Relaxed surfaces of BaNb7O9 (P4/mmm)

Miller indices refer to the conventional cell with roughly a = 4.2 Å, c = 12.4 Å. A slab's termination, or an adsorbate's site, needn't be the most stable one. Unless it was free, the lattice is the bulk crystal's, which may come from another functional.

A (001) slab (BaNb7O9), relaxed in PBEsol with the first 6 atoms held:
17
Lattice="4.1737 0 0 0 4.1737 0 0 0 26.1848" pbc="T T F"
O 0 0 12.037
Nb 2.087 0 11.965
Nb 0 2.087 11.965
O 2.087 0 14.083
O 0 2.087 14.083
Nb 2.087 2.087 14.083
O 2.087 2.087 7.901
Ba 0 0 8.059
O 2.087 0 9.863
O 0 2.087 9.863
Nb 2.087 2.087 9.935
O 0 0 16.114
Nb 2.087 0 16.228
Nb 0 2.087 16.228
Nb 2.087 2.087 18.153
O 2.087 0 18.252
O 0 2.087 18.252
